Relaxed structures: amorphous Al28Sr27Hf23Nb22 oxide

A learned potential made each cell by melting and quenching, and DFT then relaxed it at 0 K.

A cell of the glass, with its volume free (Al10Hf9Nb8O63Sr10), relaxed in r2SCAN+rVV10:
100
Lattice="11.1616 0 0 0 11.1616 0 0 0 11.1616" pbc="T T T"
Al 10.834 0.602 0
O 10.584 2.345 0.087
Al 10.437 4.116 0.367
O 5.646 9.409 0.417
O 9.169 0.338 0.652
O 2.341 2.419 0.995
Hf 7.468 10.387 0.99
O 4.743 4.78 1.142
O 3.707 7.462 1.069
O 0.748 0.095 1.31
Nb 6.382 3.748 1.253
Nb 3.756 9.283 1.297
O 7.845 2.524 1.595
Nb 0.074 9.211 1.719
O 3.612 0.046 1.931
O 5.12 2.434 2.004
O 7.476 5.099 2.016
O 7.79 8.623 1.976
Al 2.018 1.125 2.102
O 10.256 4.275 2.124
Sr 5.909 6.879 2.177
O 1.93 9.03 2.153
O 1.853 4.901 2.253
O 6.709 0.082 2.613
O 10.734 7.686 2.623
Hf 3.521 3.85 2.654
O 9.972 10.071 2.918
Sr 9.48 1.334 3.114
Al 8.842 4.806 3.115
Al 0.612 4.025 3.195
O 4.736 8.865 3.176
O 0.668 2.136 3.251
Hf 5.038 0.82 3.376
O 3.099 1.761 3.5
Sr 2.458 6.939 3.508
Hf 8.924 8.408 3.591
O 4.582 5.112 3.668
O 8.813 6.376 3.938
O 8.346 3.496 4.188
O 2.239 3.879 4.478
O 5.857 2.201 4.614
O 10.909 4.692 4.574
Al 5.507 9.159 4.779
Nb 1.677 1.765 5.049
O 7.286 8.851 4.98
O 4.903 10.812 5.102
O 0.969 0.135 5.452
Nb 7.515 2.455 5.543
O 0.892 6.887 5.467
O 9.885 8.401 5.463
Hf 10.123 6.246 5.628
O 8.905 1.265 5.665
O 3.251 6.096 5.824
Sr 4.729 4.113 5.933
O 3.366 1.602 6.056
Hf 1.458 4.875 6.124
O 4.761 8.334 6.143
O 0.745 2.787 6.251
Sr 0.902 9.056 6.662
O 7.111 3.682 6.82
O 8.55 6.526 6.869
Hf 8.408 8.508 6.88
Nb 4.451 0.386 7.014
O 6.341 0.885 7.005
O 10.964 5.257 7.238
Nb 3.935 7.05 7.257
O 2.749 4.127 7.427
O 3.09 10.258 7.636
Sr 10.546 1.406 7.702
O 8.657 10.315 7.863
O 5.038 5.75 7.957
O 2.256 7.307 8.14
O 6.936 8.033 8.217
O 10.129 8.341 8.308
O 4.172 1.681 8.4
Al 2.841 2.834 8.536
Hf 7.233 0.228 8.699
Sr 7.455 5.166 8.688
O 5.35 10.471 8.843
O 8.423 1.823 8.85
O 1.365 2.166 9.243
Sr 0.167 6.45 9.236
Al 3.764 9.686 9.158
O 4.451 8.074 9.263
Al 9.743 9.526 9.565
O 10.699 11.007 9.603
Nb 6.3 8.319 9.915
O 3.304 3.573 10.069
O 7.985 9.471 10.221
Sr 3.843 5.823 10.367
O 9.027 4.28 10.535
O 6.538 3.389 10.602
O 6.854 0.714 10.706
Al 1.68 3.168 10.702
O 6.441 6.69 10.665
Hf 8.401 2.259 10.812
O 0.756 4.675 10.807
O 3.153 10.012 10.754
Sr 4.434 1.4 10.88
O 10.635 8.86 11.132

A cell of the glass, with its volume free (Al10Hf8Nb8O61Sr10), relaxed in r2SCAN+rVV10:
97
Lattice="11.1857 0 0 0 11.1857 0 0 0 11.1857" pbc="T T T"
O 11.046 4.535 0.009
Hf 7.159 4.49 0.081
Nb 4.346 8.634 0.139
O 2.943 9.827 0.4
Hf 7.743 7.629 0.536
Nb 2.098 2.429 0.646
Al 10.142 3.034 0.624
O 3.728 6.949 0.553
O 2.82 4.181 0.711
Hf 1 9.727 0.663
O 7.391 11.173 0.871
O 1.214 0.534 1.07
O 3.686 1.629 1.18
Hf 4.597 5.144 1.227
O 6.511 6.275 1.211
O 8.903 4.15 1.283
O 9.557 7.031 1.416
O 10.237 10.432 1.437
O 9.407 1.566 1.55
O 6.013 3.72 1.604
Nb 10.722 5.568 1.569
O 1.118 6.414 1.584
O 0.455 2.699 1.781
O 5.093 9.464 1.98
Al 10.978 0.861 2.111
O 7.651 8.755 2.22
O 1.07 9.109 2.561
Nb 6.943 10.472 2.611
Al 4.253 1.358 2.807
Sr 7.688 2.869 3.022
O 5.935 0.954 3.12
O 4.152 5.476 3.169
O 10.893 4.845 3.342
Sr 9.794 8.687 3.268
O 3.399 11.111 3.443
Al 4.318 9.585 3.551
O 0.25 0.631 3.795
Sr 2.048 6.644 3.83
O 8.272 10.841 3.835
O 3.821 2.642 3.908
Hf 1.617 10.275 4.166
Sr 1.296 2.906 4.362
Al 4.301 4.273 4.424
O 5.856 9.684 4.428
O 3.116 8.739 4.493
O 8.322 4.499 4.75
Al 9.984 4.946 4.866
O 0.101 9.289 5.128
O 10.404 6.615 5.207
O 5.716 4.035 5.427
O 2.835 4.73 5.355
O 8.691 8.594 5.635
O 10.758 3.755 5.844
Nb 7.071 9.376 5.912
O 2.015 11.139 5.946
Sr 10 0.172 5.989
Sr 5.671 1.553 5.952
Al 7.305 4.3 6.172
Nb 10.779 7.974 6.485
O 7.426 10.976 6.717
O 1.631 2.494 6.787
O 7.659 2.671 6.917
O 1.264 7.568 6.95
O 6.099 8.541 7.228
Sr 3.402 8.649 7.154
Hf 2.958 4.283 7.303
O 4.364 11.098 7.323
Nb 2.753 0.963 7.382
O 7.544 5.5 7.429
Al 0.069 3.43 7.497
O 4.015 2.541 7.567
O 10.41 9.602 7.61
O 10.624 1.709 7.973
O 3.645 5.952 8.039
O 1.235 4.544 8.237
O 9.898 7.118 8.234
O 9.739 4.114 8.43
Hf 8.671 2.344 8.619
Al 8.89 5.669 8.554
O 1.786 0.195 8.731
Sr 5.755 6.562 8.81
Sr 6.147 10.412 9.006
O 8.291 0.415 9.43
Al 0.347 1.065 9.434
Hf 10.287 8.813 9.42
O 4.117 8.689 9.478
O 7.566 3.034 10.036
O 1.552 2.273 10.099
O 8.107 6.11 10.142
Sr 1.824 5.95 10.157
O 10.898 10.701 10.16
O 10.117 1.869 10.449
O 5.348 4.905 10.5
O 0.624 8.204 10.491
O 8.798 9.227 10.643
O 6.245 8.625 10.785
Nb 9.087 0.153 11.172

A cell of the glass, with its volume free (Al10Hf8Nb8O61Sr10), relaxed in r2SCAN+rVV10:
97
Lattice="11.0502 0 0 0 11.0502 0 0 0 11.0502" pbc="T T T"
Nb 5.424 4.482 0.092
O 0.843 3.296 0.287
Sr 10.975 7.196 0.386
O 11.028 9.752 0.596
O 3.898 5.418 0.735
O 8.53 6.935 0.822
Al 3.626 7.188 0.77
O 8.922 2.292 1.136
O 4.826 8.387 1.134
O 3.407 1.248 1.45
O 6.225 1.151 1.456
Hf 6.788 7.905 1.467
O 2.147 7.52 1.621
O 5.872 3.763 1.682
Nb 10.469 3.877 1.699
Sr 2.373 9.941 1.815
Sr 9.289 10.766 2.112
Sr 2.607 3.738 2.235
O 0.273 5.498 2.237
O 7.773 9.115 2.535
O 8.849 4.376 2.6
Nb 4.712 1.022 2.804
O 0.344 2.798 2.828
Hf 7.523 2.846 2.778
O 6.571 6.598 2.995
O 10.996 7.983 3.007
Al 1.379 6.811 3.085
O 0.601 10.527 3.315
Sr 9.042 6.68 3.411
O 4.177 10.494 3.519
O 2.581 5.621 3.564
O 3.903 2.472 3.796
O 6.239 1.617 3.945
O 8.684 1.916 4.196
O 6.618 4.053 4.239
Nb 0.215 9.167 4.575
Sr 11.035 1.392 4.663
O 9.499 10.257 4.669
Al 5.223 3.074 4.831
O 1.578 7.607 4.833
Hf 6.218 6.01 4.902
O 4.629 7.162 5.115
O 7.245 7.903 5.353
O 4.526 4.584 5.544
Hf 3.013 5.972 5.474
O 8.57 5.568 5.55
Sr 4.767 9.425 5.709
O 9.987 8.132 5.751
O 6.941 10.607 5.784
Hf 7.525 1.528 5.851
Nb 8.314 9.26 5.912
O 1.065 10.233 5.942
O 1.673 4.605 6.179
O 5.683 2.158 6.3
O 2.445 1.723 6.559
O 10.849 2.386 6.805
Al 1.385 3.087 6.935
Al 1.913 0.156 7.107
O 7.995 3.197 7.105
O 6.459 5.699 7.065
Nb 8.409 4.959 7.245
Sr 0.396 6.883 7.219
O 8.721 0.619 7.352
O 2.84 6.808 7.403
O 3.249 10.226 7.665
Sr 4.356 3.339 7.762
O 8.228 9.088 7.858
O 10.183 4.97 7.978
Al 10.143 1.409 8.063
O 5.48 8.542 8.34
O 0.664 0.429 8.446
O 1.819 3.292 8.653
Hf 6.067 6.7 8.73
O 8.056 6.185 8.946
Al 2.935 6.279 9.048
O 4.522 5.37 9.123
O 0.184 8.389 9.163
Nb 7.906 10.389 9.216
Hf 3.978 9.492 9.325
O 9.849 2.51 9.421
Hf 0.224 4.174 9.577
O 1.352 5.835 9.663
O 9.6 10.859 9.745
O 7.32 1.226 9.926
Nb 0.384 10.007 9.878
O 4.859 0.038 10.01
O 3.388 7.641 10.089
Sr 2.515 1.668 10.303
O 4.865 2.78 10.326
O 2.25 10.248 10.322
Al 8.445 2.533 10.481
O 7.401 4.001 10.485
O 7.352 9.357 10.564
Al 8.209 5.662 10.679
Al 5.768 1.263 10.81
O 6.322 6.256 10.806
O 9.852 4.896 10.916

A cell of the glass, with its volume free (Al10Hf9Nb8O63Sr10), relaxed in r2SCAN+rVV10:
100
Lattice="11.1873 0 0 0 11.1873 0 0 0 11.1873" pbc="T T T"
O 3.647 4.275 0.171
O 4.547 9.861 0.232
O 1.561 9.509 0.292
Hf 0.087 2.92 0.733
Al 6.467 5.968 0.674
O 2.57 0.573 0.793
O 7.269 2.479 0.892
O 0.75 5.02 1.021
O 2.554 6.893 1.014
O 10.918 1.022 1.131
Al 2.515 5.174 1.226
Hf 0.658 7.678 1.212
O 7.714 10.277 1.22
Sr 5.836 0.554 1.261
O 6.934 7.486 1.431
O 10.56 9.364 1.424
O 9.503 3.653 1.534
Hf 8.693 8.662 1.667
Hf 0.852 10.712 1.914
O 5.856 5.019 1.984
O 4.181 2.248 2.109
O 10.175 6.808 2.051
Sr 3.99 8.377 2.148
Sr 8.72 1.338 2.496
Al 4.791 3.84 2.697
O 0.77 3.203 2.784
O 3.166 4.634 2.826
Hf 10.531 4.972 2.812
O 1.525 8.766 2.776
O 4.306 10.685 2.947
Al 3.504 1.027 3.312
O 1.764 0.687 3.41
O 10.513 11.164 3.557
O 6.666 0.571 3.736
O 8.665 8.666 3.719
Sr 7.25 6.527 3.78
O 5.627 8.567 3.957
Al 5.653 10.308 4.009
Al 1.957 4.163 4.094
O 0.819 5.504 4.08
O 9.115 5.131 4.241
O 9.908 2.672 4.315
O 5.528 3.523 4.341
Nb 0.292 1.643 4.482
O 4.042 1.403 4.942
Hf 9.712 9.871 4.85
O 5.19 6.227 4.967
O 1.563 2.814 5.213
Sr 1.734 7.422 5.156
Hf 5.991 1.441 5.549
O 3.133 4.659 5.516
Al 5.265 7.878 5.544
Nb 8.765 3.87 5.692
O 0.024 9.041 5.717
O 5.602 10.559 5.741
O 7.873 2.235 5.8
Nb 4.918 4.597 5.868
O 0.071 0.82 6.12
O 7.234 4.863 6.203
O 8.527 10.58 6.218
O 3.782 8.17 6.342
O 6.716 8.001 6.504
Sr 2.642 1.486 7.009
O 5.26 2.878 6.959
O 9.89 3.807 7.134
Hf 6.863 9.869 7.242
O 2.287 10.279 7.171
Al 0.761 9.418 7.274
O 6.523 0.809 7.625
O 4.847 5.475 7.724
O 1.141 7.7 7.652
Al 3.643 9.268 7.684
Sr 9.38 1.138 7.768
Sr 7.234 6.184 8.202
O 9.588 6.731 8.383
O 5.21 9.642 8.404
O 10.773 9.85 8.526
O 8.115 9.15 8.675
Nb 5.941 2.268 8.822
Sr 0.036 4.909 8.972
O 3.903 3.192 9.053
Al 1.804 7.447 9.235
O 2.547 5.846 9.309
Nb 9.825 8.307 9.268
O 2.95 8.763 9.319
O 2.895 0.638 9.438
O 7.811 2.184 9.369
O 6.297 4.06 9.527
Nb 4.273 5.068 9.5
O 5.205 1.439 10.319
O 9.996 3.282 10.27
O 0.356 7.457 10.271
O 1.464 2.88 10.471
O 5.391 6.382 10.457
Sr 6.484 8.885 10.48
Nb 2.98 10.344 10.574
Hf 3.265 2.245 10.887
Nb 8.168 3.496 10.882
O 8.925 8.093 10.862
O 7.904 5.341 11.045

A cell of the glass, with its volume free (Al11Hf8Nb9O65Sr10), relaxed in r2SCAN+rVV10:
103
Lattice="11.3004 0 0 0 11.3004 0 0 0 11.3004" pbc="T T T"
O 10.119 7.335 0.025
O 3.96 1.788 0.283
Al 7.585 11.243 0.448
O 10.96 3.14 0.46
Hf 3.088 8.262 0.481
Nb 11.229 8.683 0.526
O 8.077 9.647 1.012
Al 4.5 3.297 1.101
O 5.793 5.484 1.242
O 2.627 6.572 1.297
Sr 6.266 7.995 1.286
Hf 4.134 11.269 1.255
O 10.953 0.522 1.406
O 1.533 9.28 1.467
O 4.311 9.222 1.783
O 8.028 0.654 1.986
O 5.933 3.022 2.149
O 8.494 4.164 2.085
O 3.273 3.805 2.181
O 10.448 9.286 2.167
O 2.589 0.151 2.446
Al 2.395 5.277 2.353
Al 8.958 10.299 2.496
Nb 6.921 4.922 2.633
O 5.364 0.489 2.802
Al 6.751 1.561 2.808
O 7.688 6.705 2.752
Hf 0.719 10.79 2.848
Sr 10.149 2.471 2.88
O 0.701 4.911 2.883
O 9.997 11.205 3.755
O 8.139 9.443 3.934
O 2.854 5.79 3.998
O 7.743 2.247 4.061
Al 7.464 7.792 4.101
Sr 3.878 9.918 4.119
O 5.709 7.97 4.214
O 0.922 1.224 4.287
O 5.969 5.08 4.301
Sr 4.128 3.186 4.383
O 1.312 9.708 4.414
Nb 0.861 5.196 4.722
Hf 4.384 6.639 5.085
Al 9.232 10.394 5.088
O 10.55 4.229 5.185
O 0.387 6.9 5.399
O 2.996 8.016 5.443
O 1.942 3.92 5.541
O 8.246 7.064 5.465
Al 7.721 1.805 5.719
O 10.227 9.158 5.869
O 8.224 0.141 6.059
Nb 1.256 1.16 6.085
Hf 1.257 8.681 6.095
O 4.612 11.018 6.08
O 6.117 2.317 6.251
O 4.219 4.951 6.261
O 2.932 1.947 6.549
O 8.622 2.969 6.76
Sr 6.678 4.824 6.8
O 5.176 7.445 6.843
Nb 9.552 7.553 6.761
Sr 6.427 9.64 6.765
O 0.007 2.172 6.942
O 1.231 10.74 6.868
Nb 10.269 3.987 7.122
Hf 4.798 1.215 7.303
O 9.368 5.638 7.415
Hf 2.863 4.104 7.48
O 0.716 4.819 7.607
O 8.365 8.416 7.797
O 11.24 7.723 7.853
O 2.566 8.306 8.069
O 4.498 3.128 8.31
O 6.19 0.285 8.478
Nb 4.307 7.549 8.537
O 2.954 5.858 8.557
O 5.6 5.916 8.703
O 5.205 9.208 8.878
Sr 7.912 1.984 8.958
O 10.047 3.405 9.045
Hf 1.151 6.584 9.017
O 3.78 0.784 9.12
Sr 1.703 10.527 9.276
O 2.198 3.163 9.442
Al 4.984 10.809 9.702
O 0.29 1.223 9.927
Al 3.813 2.512 9.889
O 7.305 4.084 10.046
Nb 0.355 3.199 10.101
Sr 8.51 8.701 10.083
O 0.397 5.215 10.219
Nb 6.048 5.37 10.412
O 4.461 7.313 10.541
O 1.393 8.03 10.499
O 8.776 0.544 10.622
O 10.73 10.004 10.59
O 4.597 4.007 10.793
O 7.346 6.716 10.799
O 3.559 10.182 10.807
Al 10.491 0.454 11.048
O 5.958 11.127 11.19
Sr 9.345 5.098 11.266

A cell of the glass, with its volume free (Al10Hf9Nb8O63Sr10), relaxed in r2SCAN+rVV10:
100
Lattice="10.9947 0 0 0 10.9947 0 0 0 10.9947" pbc="T T T"
Hf 7.083 8.199 0.074
O 2.286 8.714 0.336
Sr 8.19 0.635 0.55
Nb 0.422 2.553 0.522
O 3.677 5.788 0.457
O 9.134 8.839 0.539
O 5.379 0.373 0.633
O 2.531 0.531 0.579
O 5.452 3.31 0.561
O 2.537 3.128 0.808
O 0.063 4.239 0.812
Nb 4.255 1.918 0.879
Sr 8.604 4.606 0.909
Al 2.144 10.022 1.458
O 0.488 10.046 2.006
O 7.026 8.384 2.088
O 10.971 1.765 2.225
O 7.506 2.638 2.2
Sr 2.997 7.119 2.208
Nb 9.899 8.659 2.242
O 9.183 6.674 2.275
O 0.489 7.589 2.358
O 6.751 5.331 2.609
O 4.597 1.924 2.729
O 9.291 10.446 2.831
Nb 6.059 3.601 2.944
O 3.171 9.684 2.861
O 1.626 5.265 3.002
Sr 5.611 10.306 2.96
Al 10.968 0.264 3.219
O 9.998 4.316 3.316
Nb 10.951 5.864 3.344
O 4.319 4.436 3.457
Hf 7.565 6.959 3.524
Sr 2.24 3.075 3.758
O 1.57 0.531 4.099
O 9.256 8.257 4.145
O 7.287 0.4 4.22
Sr 8.972 2.515 4.379
O 3.898 7.236 4.448
Al 2.78 10.316 4.457
O 6.653 3.473 4.711
O 6.66 8.498 4.734
Al 4.125 5.485 4.821
O 10.227 0.263 4.951
Hf 8.486 10.06 4.981
O 8.283 5.849 5.081
O 0.176 6.449 5.131
O 4.315 10.84 5.226
Al 5.283 7.703 5.46
O 5.699 5.965 5.576
O 1.098 2.511 5.83
O 2.934 4.958 5.913
O 2.058 9.765 6.025
Sr 6.195 1.378 6.095
Hf 0.795 0.714 6.276
Hf 9.57 6.897 6.317
Hf 6.976 4.715 6.585
Sr 2.192 7.139 6.681
O 8.854 8.698 6.739
O 8.031 10.967 6.74
O 8.279 2.985 6.838
O 4.527 8.356 6.846
Hf 3.959 10.177 7.129
O 5.62 3.305 7.331
O 8.51 5.717 7.52
O 2.638 0.888 7.565
O 10.381 1.282 7.65
Sr 2.396 3.538 7.673
O 0.007 6.784 7.831
O 5.763 10.707 7.878
O 10.489 3.896 8.274
Nb 7.82 9.779 8.251
Nb 9.265 2.567 8.427
O 6.191 5.535 8.421
Al 10.878 5.447 9.041
O 3.409 7.322 8.993
O 7.834 7.9 9.054
Al 7.918 5.944 9.207
O 1.14 10.281 9.188
O 9.201 10.387 9.165
Hf 5.899 3.271 9.296
O 3.863 10.162 9.367
Nb 2.308 0.597 9.498
O 6.92 1.515 9.465
O 7.873 3.943 9.451
O 4.045 4.318 9.468
O 1.477 5.082 9.607
Al 5.553 0.235 9.698
O 4.304 1.658 9.713
O 1.346 2.178 9.733
Sr 10.664 8.439 9.706
Hf 4.848 6.218 9.864
O 9.569 6.03 10.035
Al 3.529 8.618 10.149
O 6.811 9.97 10.087
O 9.809 2.151 10.522
Al 2.725 4.558 10.701
O 6.873 6.206 10.753
O 5.046 8.098 10.898
